Relaxed crystal structures

Na3UF8 (I4/mmm), relaxed in r2SCAN+U:
{"group": "I4/mmm", "cell": {"a": 5.405, "c": 10.796}, "sites": [["Na", "2a", 0, 0, 0], ["Na", "4d", 0, 0.5, 0.25], ["U", "2b", 0, 0, 0.5], ["F", "16m", 0.2343, 0.2343, 0.3825]]}
